Relaxed structures from a DFT study of In at the Σ5 (001) twist grain boundary in fcc Cu

They can include metastable forms and reference structures, such as a clean host or a free molecule. Learned potentials proposed many of the starting structures, and made any amorphous part.

A periodic cell (Cu149In), relaxed in r2SCAN with the first 20 atoms held:
150
Lattice="5.6536 5.6536 0 -5.6536 5.6536 0 -2.8221 -0.5261 27.4167" pbc="T T T"
Cu 0.778 2.521 0.184
Cu -0.217 4.824 0.183
Cu -3.695 6.005 0.18
Cu 1.959 6.004 0.18
Cu -1.391 6.999 0.187
Cu 4.263 6.999 0.187
Cu 0.778 8.175 0.184
Cu -0.217 10.479 0.183
Cu -1.39 2.632 25.441
Cu -3.695 3.625 25.447
Cu -5.87 4.803 25.442
Cu -0.216 4.804 25.442
Cu -4.876 7.107 25.445
Cu 0.778 7.106 25.445
Cu -1.39 8.286 25.441
Cu -3.695 9.279 25.447
Cu -2.543 0.307 25.665
Cu -2.543 5.96 25.665
Cu -5.37 3.142 27.379
Cu 0.284 3.142 27.379
Cu -0.878 3.102 1.914
Cu -4.219 4.212 1.912
Cu 1.435 4.213 1.912
Cu -1.993 5.328 1.911
Cu 3.661 5.328 1.911
Cu -3.105 7.638 1.916
Cu 2.549 7.638 1.916
Cu -0.878 8.755 1.914
Cu 0.281 0.83 1.976
Cu 0.28 6.483 1.976
Cu -1.428 1.379 3.71
Cu 0.841 2.519 3.71
Cu -2.552 3.642 3.72
Cu 3.102 3.642 3.72
Cu -0.291 4.764 3.708
Cu -3.675 5.901 3.711
Cu 1.98 5.901 3.711
Cu -1.429 7.033 3.71
Cu 0.841 8.174 3.711
Cu -0.29 10.419 3.708
Cu 0.27 0.799 5.488
Cu -0.857 3.059 5.497
Cu -4.252 4.196 5.498
Cu 1.401 4.192 5.496
Cu -1.988 5.32 5.496
Cu 3.667 5.321 5.498
Cu 0.271 6.452 5.483
Cu -3.123 7.584 5.495
Cu 2.533 7.585 5.494
Cu -0.858 8.716 5.496
Cu -1.428 1.347 7.277
Cu 0.831 2.479 7.282
Cu -2.555 3.613 7.277
Cu -0.293 4.74 7.282
Cu -3.691 5.876 7.278
Cu 1.96 5.874 7.269
Cu -1.425 7 7.269
Cu 0.834 8.136 7.271
Cu -2.561 9.264 7.276
Cu -0.297 10.398 7.289
Cu 2.518 7.554 9.047
Cu -0.865 8.67 9.049
Cu -0.871 3.022 9.065
Cu -4.243 4.163 9.06
Cu 1.396 4.164 9.066
Cu -1.991 5.299 9.055
Cu 3.634 5.294 9.056
Cu -5.39 6.426 9.074
Cu 0.271 6.429 9.061
Cu -3.121 7.554 9.056
Cu -1.502 1.321 10.848
Cu 0.85 2.438 10.844
Cu -5.98 4.686 10.771
Cu -0.315 4.718 10.813
Cu -2.564 3.568 10.857
Cu -3.648 5.863 10.853
Cu 1.947 5.866 10.882
Cu -1.423 6.99 10.865
Cu 0.862 8.099 10.856
Cu -2.574 9.225 10.855
Cu -5.488 6.306 12.464
Cu -0.818 2.983 12.595
Cu -4.27 4.202 12.579
Cu 1.321 4.17 12.587
Cu 0.207 6.405 12.635
Cu -0.769 8.721 12.612
Cu -1.961 5.174 12.656
Cu 3.597 5.19 12.663
Cu -3.001 7.56 12.746
Cu -3.138 1.939 12.829
Cu -6.003 4.777 14.554
Cu -0.209 4.854 14.592
In -4.82 7.297 14.632
Cu 2.23 3.884 14.741
Cu -1.555 2.72 14.833
Cu -3.69 3.771 14.815
Cu -2.5 5.975 14.824
Cu 3.129 6.135 14.809
Cu 0.885 7.201 14.775
Cu -1.411 8.159 14.807
Cu 1.445 5.461 16.541
Cu -0.858 0.949 16.587
Cu -3.131 2.083 16.629
Cu 0.287 3.278 16.583
Cu -1.975 4.346 16.605
Cu -4.269 5.438 16.567
Cu -0.796 6.538 16.565
Cu -3.068 7.731 16.612
Cu 0.268 8.847 16.561
Cu -1.915 10.001 16.575
Cu -2.536 0.36 18.366
Cu -1.404 2.635 18.369
Cu -3.687 3.758 18.374
Cu 1.999 3.764 18.358
Cu -5.928 4.887 18.373
Cu -0.262 4.891 18.38
Cu -2.538 6.014 18.361
Cu 0.851 7.136 18.371
Cu -4.802 7.155 18.352
Cu -1.389 8.269 18.364
Cu -0.841 0.919 20.142
Cu -3.105 2.044 20.141
Cu -1.973 4.308 20.143
Cu -4.236 5.441 20.144
Cu -3.104 7.699 20.134
Cu -1.968 9.957 20.144
Cu -5.366 3.172 20.159
Cu 0.294 3.176 20.151
Cu 1.425 5.434 20.151
Cu -0.843 6.567 20.151
Cu -2.538 0.334 21.916
Cu -1.417 2.596 21.925
Cu -3.661 3.727 21.925
Cu -5.931 4.865 21.927
Cu -0.278 4.862 21.927
Cu -2.542 5.988 21.916
Cu -4.8 7.112 21.925
Cu 0.854 7.11 21.928
Cu -1.419 8.248 21.929
Cu -3.66 9.379 21.927
Cu -3.097 1.99 23.716
Cu -5.367 3.146 23.655
Cu 0.287 3.145 23.656
Cu -1.987 4.301 23.719
Cu -4.212 5.416 23.72
Cu 1.442 5.416 23.719
Cu -6.523 6.528 23.716
Cu -0.871 6.527 23.716
Cu -3.099 7.643 23.718
Cu -1.986 9.956 23.72

A periodic cell (Cu149In), relaxed in r2SCAN with the first 20 atoms held:
150
Lattice="5.6536 5.6536 0 -5.6536 5.6536 0 -2.8221 -0.5261 27.4167" pbc="T T T"
Cu 0.778 2.521 0.184
Cu -0.217 4.824 0.183
Cu -3.695 6.005 0.18
Cu 1.959 6.004 0.18
Cu -1.391 6.999 0.187
Cu 4.263 6.999 0.187
Cu 0.778 8.175 0.184
Cu -0.217 10.479 0.183
Cu -1.39 2.632 25.441
Cu -3.695 3.625 25.447
Cu -5.87 4.803 25.442
Cu -0.216 4.804 25.442
Cu -4.876 7.107 25.445
Cu 0.778 7.106 25.445
Cu -1.39 8.286 25.441
Cu -3.695 9.279 25.447
Cu -2.543 0.307 25.665
Cu -2.543 5.96 25.665
Cu -5.37 3.142 27.379
Cu 0.284 3.142 27.379
Cu -0.872 3.102 1.915
Cu -4.212 4.213 1.911
Cu 1.441 4.213 1.911
Cu -1.987 5.328 1.912
Cu 3.666 5.328 1.91
Cu -3.099 7.638 1.917
Cu 2.555 7.638 1.916
Cu -0.872 8.755 1.915
Cu 0.286 0.83 1.977
Cu 0.286 6.483 1.976
Cu -1.418 1.379 3.71
Cu 0.852 2.519 3.712
Cu -2.54 3.641 3.721
Cu 3.113 3.642 3.72
Cu -0.278 4.764 3.709
Cu -3.663 5.902 3.711
Cu 1.991 5.9 3.711
Cu -1.416 7.034 3.711
Cu 0.853 8.173 3.71
Cu -0.28 10.418 3.707
Cu 0.286 0.797 5.486
Cu -0.842 3.058 5.498
Cu -4.236 4.194 5.496
Cu 1.419 4.192 5.5
Cu -1.969 5.321 5.495
Cu 3.683 5.319 5.498
Cu 0.291 6.452 5.486
Cu -3.104 7.586 5.497
Cu 2.549 7.583 5.497
Cu -0.839 8.715 5.496
Cu -1.407 1.342 7.276
Cu 0.852 2.477 7.278
Cu -2.539 3.614 7.274
Cu -0.275 4.742 7.281
Cu -3.668 5.877 7.27
Cu 1.985 5.87 7.279
Cu -1.398 7.003 7.27
Cu 0.858 8.136 7.277
Cu -2.53 9.264 7.282
Cu -0.272 10.395 7.287
Cu -3.087 7.549 9.045
Cu -0.859 3.026 9.053
Cu -4.216 4.172 9.063
Cu 1.422 4.152 9.057
Cu -1.974 5.306 9.056
Cu 3.682 5.286 9.075
Cu -5.363 6.426 9.064
Cu 0.292 6.425 9.06
Cu 2.552 7.551 9.053
Cu -0.824 8.674 9.069
Cu 0.852 2.439 10.823
Cu -5.893 4.708 10.818
Cu -0.305 4.703 10.8
Cu 1.97 5.836 10.844
Cu -2.54 9.161 10.846
Cu -1.442 1.347 10.863
Cu -2.558 3.593 10.868
Cu -3.62 5.903 10.865
Cu -1.379 6.981 10.891
Cu 0.916 8.091 10.855
Cu -0.865 3.015 12.616
Cu 1.269 4.061 12.599
Cu -4.233 4.286 12.626
Cu 0.306 6.303 12.624
Cu -5.326 6.468 12.609
Cu -1.938 5.239 12.658
Cu -0.586 8.557 12.694
In 3.66 5.137 12.802
Cu -3.031 7.588 12.844
Cu -3.176 2.011 12.882
Cu -0.305 4.851 14.606
Cu -5.828 4.882 14.687
Cu -3.594 3.721 14.82
Cu 2.014 3.805 14.836
Cu -2.612 6.035 14.799
Cu 0.777 7.246 14.771
Cu -4.781 7.264 14.776
Cu -1.501 8.267 14.845
Cu -1.438 2.587 14.852
Cu 3.001 6.135 14.969
Cu -0.873 6.574 16.549
Cu -0.815 0.926 16.576
Cu 0.27 3.219 16.57
Cu -1.96 4.341 16.573
Cu -4.246 5.451 16.564
Cu 1.332 5.467 16.581
Cu -3.136 7.722 16.615
Cu 0.259 8.868 16.572
Cu -1.972 10.001 16.584
Cu -3.148 2.101 16.657
Cu -2.558 0.361 18.35
Cu -1.41 2.625 18.364
Cu -3.689 3.769 18.376
Cu 1.962 3.763 18.36
Cu -5.941 4.885 18.368
Cu -0.302 4.885 18.378
Cu -2.552 6.011 18.364
Cu -4.814 7.143 18.369
Cu 0.813 7.148 18.37
Cu -1.423 8.277 18.359
Cu -0.859 0.914 20.141
Cu -3.121 2.043 20.131
Cu -1.986 4.304 20.148
Cu -4.249 5.438 20.15
Cu 1.404 5.437 20.142
Cu -3.118 7.7 20.138
Cu -1.987 9.961 20.137
Cu -5.383 3.177 20.155
Cu 0.277 3.174 20.154
Cu -0.861 6.569 20.151
Cu -2.551 0.334 21.913
Cu -1.429 2.593 21.924
Cu -3.673 3.724 21.925
Cu -5.944 4.865 21.927
Cu -0.288 4.863 21.927
Cu -2.552 5.988 21.917
Cu -4.811 7.112 21.925
Cu 0.844 7.111 21.924
Cu -1.429 8.251 21.927
Cu -3.671 9.381 21.924
Cu -3.104 1.989 23.716
Cu -5.372 3.146 23.655
Cu 0.281 3.146 23.655
Cu -1.992 4.301 23.719
Cu -4.218 5.416 23.718
Cu 1.437 5.416 23.718
Cu -6.53 6.528 23.716
Cu -0.876 6.528 23.716
Cu -3.104 7.644 23.716
Cu -1.993 9.956 23.72

A slab (Cu149In), relaxed in r2SCAN with the first 20 atoms held:
150
Lattice="5.6536 5.6536 0 -5.6536 5.6536 0 0 0 38.16" pbc="T T F"
Cu 0.785 1.468 17.111
Cu -1.386 2.646 17.111
Cu 1.963 3.638 17.111
Cu -0.207 4.817 17.111
Cu 0.785 7.121 17.111
Cu -1.386 8.3 17.111
Cu 1.963 9.292 17.111
Cu -0.207 10.47 17.111
Cu -2.538 5.969 17.332
Cu 3.116 5.969 17.332
Cu 0.289 3.142 19.046
Cu 0.289 8.796 19.046
Cu -3.035 4.294 19.266
Cu 2.619 4.294 19.266
Cu -0.863 5.473 19.266
Cu 4.791 5.473 19.266
Cu -4.213 6.466 19.266
Cu 1.441 6.465 19.266
Cu -2.042 7.644 19.266
Cu 3.612 7.644 19.266
In -0.277 4.837 5.997
Cu 0.812 1.457 6.487
Cu -1.47 2.507 6.473
Cu 2.053 3.645 6.472
Cu -3.657 3.751 6.488
Cu 3.104 5.925 6.488
Cu -2.606 6.031 6.472
Cu 0.917 7.167 6.474
Cu -1.365 8.219 6.488
Cu -0.277 10.492 6.492
Cu -0.858 0.871 8.231
Cu 0.278 3.138 8.218
Cu -1.975 4.284 8.218
Cu 3.691 4.256 8.23
Cu -4.243 5.419 8.23
Cu 1.423 5.391 8.218
Cu -0.83 6.537 8.218
Cu -3.104 7.665 8.235
Cu 2.55 7.665 8.237
Cu 0.305 8.805 8.23
Cu 0.848 1.446 10.021
Cu -1.409 2.579 10.011
Cu -3.67 3.712 10.021
Cu 1.983 3.703 10.011
Cu -0.275 4.837 9.99
Cu -2.537 5.972 10.01
Cu 3.116 5.963 10.02
Cu 0.856 7.099 10.011
Cu -1.401 8.232 10.021
Cu -0.276 10.491 10.022
Cu -0.842 0.884 11.8
Cu 0.287 3.147 11.804
Cu -1.966 4.276 11.794
Cu 3.681 4.272 11.801
Cu -4.232 5.402 11.801
Cu 1.415 5.4 11.793
Cu -0.839 6.531 11.793
Cu -3.104 7.665 11.795
Cu 2.549 7.665 11.795
Cu 0.289 8.794 11.811
Cu 0.856 1.441 13.581
Cu -1.415 2.578 13.583
Cu -3.657 3.707 13.581
Cu 1.992 3.708 13.583
Cu -0.277 4.846 13.589
Cu -2.537 5.969 13.573
Cu 3.112 5.97 13.571
Cu 0.855 7.09 13.583
Cu -1.416 8.227 13.581
Cu -0.277 10.5 13.581
Cu 0.289 3.141 15.319
Cu 0.289 8.796 15.315
Cu -0.867 0.871 15.378
Cu -1.984 4.298 15.383
Cu 3.672 4.297 15.379
Cu -4.21 5.413 15.378
Cu 1.446 5.413 15.383
Cu -0.867 6.526 15.382
Cu -3.094 7.64 15.383
Cu 2.56 7.64 15.382
Cu -0.267 1.471 21
Cu 1.96 2.586 21.002
Cu -1.383 3.698 21.001
Cu -4.809 4.813 21
Cu 0.844 4.813 21.001
Cu -0.267 7.124 21.001
Cu 1.96 8.24 21.001
Cu -1.383 9.351 21
Cu -2.538 5.969 21.064
Cu 3.115 5.969 21.064
Cu -1.972 2.019 22.802
Cu 0.288 3.142 22.812
Cu -3.105 4.265 22.802
Cu 2.55 4.265 22.802
Cu -0.834 5.403 22.802
Cu 4.82 5.403 22.801
Cu -4.243 6.535 22.802
Cu 1.411 6.535 22.802
Cu -1.972 7.673 22.802
Cu 0.289 8.796 22.812
Cu -0.278 1.446 24.593
Cu 1.985 2.576 24.592
Cu -1.407 3.709 24.592
Cu -4.799 4.838 24.593
Cu 0.856 4.838 24.592
Cu -2.538 5.969 24.582
Cu 3.116 5.969 24.582
Cu -0.278 7.1 24.593
Cu 1.984 8.229 24.592
Cu -1.407 9.363 24.593
Cu -1.974 2.011 26.378
Cu 0.289 3.142 26.379
Cu -3.102 4.274 26.378
Cu 2.551 4.274 26.378
Cu -0.843 5.405 26.378
Cu 4.81 5.405 26.379
Cu -4.233 6.534 26.378
Cu 1.42 6.533 26.378
Cu -1.974 7.664 26.378
Cu 0.289 8.796 26.38
Cu -0.277 1.446 28.169
Cu 1.985 2.577 28.17
Cu -1.408 3.708 28.169
Cu -4.799 4.839 28.169
Cu 0.854 4.839 28.169
Cu -2.538 5.969 28.171
Cu 3.115 5.969 28.171
Cu -0.277 7.099 28.169
Cu 1.985 8.231 28.17
Cu -1.408 9.361 28.169
Cu -1.972 2.012 29.968
Cu 0.288 3.143 29.967
Cu -3.104 4.273 29.968
Cu 2.549 4.273 29.968
Cu -0.842 5.404 29.968
Cu 4.812 5.404 29.968
Cu -4.235 6.535 29.967
Cu 1.419 6.535 29.968
Cu -1.972 7.666 29.967
Cu 0.288 8.796 29.967
Cu -0.277 1.447 31.702
Cu 1.984 2.577 31.701
Cu -1.408 3.708 31.702
Cu -4.8 4.838 31.702
Cu 0.853 4.838 31.702
Cu -2.538 5.969 31.701
Cu 3.115 5.97 31.701
Cu -0.277 7.1 31.702
Cu 1.984 8.231 31.702
Cu -1.408 9.361 31.701

A slab (Cu150In), relaxed in r2SCAN with the first 20 atoms held:
151
Lattice="5.6536 5.6536 0 -5.6536 5.6536 0 0 0 38.16" pbc="T T F"
Cu 0.785 1.468 17.111
Cu -1.386 2.646 17.111
Cu 1.963 3.638 17.111
Cu -0.207 4.817 17.111
Cu 0.785 7.121 17.111
Cu -1.386 8.3 17.111
Cu 1.963 9.292 17.111
Cu -0.207 10.47 17.111
Cu -2.538 5.969 17.332
Cu 3.116 5.969 17.332
Cu 0.289 3.142 19.046
Cu 0.289 8.796 19.046
Cu -3.035 4.294 19.266
Cu 2.619 4.294 19.266
Cu -0.863 5.473 19.266
Cu 4.791 5.473 19.266
Cu -4.213 6.466 19.266
Cu 1.441 6.465 19.266
Cu -2.042 7.644 19.266
Cu 3.612 7.644 19.266
Cu 0.855 1.445 6.489
Cu -1.407 2.576 6.49
Cu -3.668 3.707 6.49
Cu 1.985 3.707 6.489
Cu -0.276 4.838 6.49
Cu -2.538 5.968 6.489
Cu 3.116 5.968 6.49
Cu 0.855 7.099 6.49
Cu -1.407 8.229 6.489
Cu -0.277 10.491 6.49
Cu -0.841 0.88 8.221
Cu 0.289 3.141 8.22
Cu -1.972 4.272 8.22
Cu 3.682 4.271 8.221
Cu -4.234 5.403 8.22
Cu 1.42 5.402 8.22
Cu -0.841 6.534 8.221
Cu -3.103 7.665 8.22
Cu 2.55 7.665 8.221
Cu 0.289 8.795 8.22
Cu 0.854 1.446 10.014
Cu -1.406 2.577 10.014
Cu -3.669 3.706 10.014
Cu 1.984 3.706 10.014
Cu -0.275 4.837 10.013
Cu -2.538 5.968 10.012
Cu 3.116 5.968 10.012
Cu 0.854 7.099 10.014
Cu -1.406 8.23 10.014
Cu -0.275 10.49 10.014
Cu -0.841 0.881 11.796
Cu 0.289 3.142 11.807
Cu -1.971 4.273 11.797
Cu 3.683 4.272 11.797
Cu -4.234 5.402 11.796
Cu 1.42 5.401 11.797
Cu -0.842 6.535 11.797
Cu -3.105 7.664 11.797
Cu 2.549 7.664 11.797
Cu 0.289 8.795 11.806
Cu 0.854 1.438 13.582
Cu -1.415 2.576 13.582
Cu -3.66 3.708 13.582
Cu 1.993 3.707 13.583
Cu -0.276 4.846 13.584
Cu -2.538 5.968 13.573
Cu 3.116 5.968 13.572
Cu 0.855 7.091 13.583
Cu -1.415 8.229 13.582
Cu -0.276 10.499 13.582
Cu 0.289 3.141 15.318
Cu 0.289 8.795 15.317
Cu -0.867 0.871 15.38
Cu -1.982 4.298 15.381
Cu 3.672 4.297 15.38
Cu -4.209 5.413 15.381
Cu 1.446 5.413 15.381
Cu -0.867 6.525 15.38
Cu -3.094 7.64 15.38
Cu 2.56 7.64 15.38
Cu -0.266 1.471 21
Cu 1.961 2.586 21.001
Cu -1.383 3.698 21.002
Cu -4.809 4.813 21
Cu 0.845 4.813 21.002
Cu -0.266 7.125 21.002
Cu 1.961 8.24 21
Cu -1.383 9.352 21.001
Cu -2.538 5.97 21.065
Cu 3.116 5.969 21.064
Cu -1.97 2.018 22.805
Cu 0.289 3.142 22.812
Cu -3.104 4.265 22.803
Cu 2.551 4.266 22.805
Cu -0.833 5.404 22.802
Cu 4.82 5.403 22.803
Cu -4.243 6.534 22.804
Cu 1.413 6.536 22.803
Cu -1.971 7.674 22.803
Cu 0.288 8.798 22.814
Cu -0.278 1.446 24.598
Cu 1.985 2.576 24.59
Cu -1.405 3.71 24.591
Cu -4.798 4.839 24.598
Cu 0.856 4.84 24.592
Cu -2.537 5.968 24.582
Cu 3.117 5.969 24.587
Cu -0.279 7.101 24.592
Cu 1.986 8.23 24.59
Cu -1.406 9.364 24.598
Cu -1.975 2.013 26.38
Cu 0.292 3.145 26.376
Cu -3.099 4.272 26.375
Cu 2.551 4.272 26.381
Cu -0.842 5.405 26.383
Cu 4.812 5.405 26.386
Cu -4.231 6.536 26.381
Cu 1.419 6.536 26.375
Cu -1.975 7.662 26.375
Cu 0.292 8.795 26.382
Cu -0.276 1.451 28.169
Cu 1.986 2.577 28.175
Cu -1.403 3.708 28.172
Cu -4.793 4.839 28.169
Cu 0.856 4.843 28.172
Cu -2.538 5.966 28.174
Cu 3.112 5.97 28.171
Cu -0.279 7.101 28.172
Cu 1.986 8.231 28.175
Cu -1.406 9.357 28.169
Cu 4.813 5.404 29.949
Cu -1.971 2.008 29.974
Cu 0.291 3.147 29.968
Cu -3.099 4.271 29.968
Cu 2.555 4.274 29.974
Cu -0.841 5.404 29.977
Cu -4.238 6.535 29.974
Cu 1.416 6.537 29.968
Cu -1.973 7.662 29.968
Cu 0.29 8.801 29.974
Cu -0.268 1.476 31.725
Cu 1.986 2.578 31.716
Cu -1.41 3.71 31.712
Cu -4.77 4.831 31.725
Cu 0.853 4.836 31.712
Cu -2.535 5.973 31.712
Cu 3.088 5.977 31.724
Cu -0.272 7.1 31.712
Cu 1.986 8.231 31.716
Cu -1.414 9.334 31.723
In 4.811 5.406 33.701
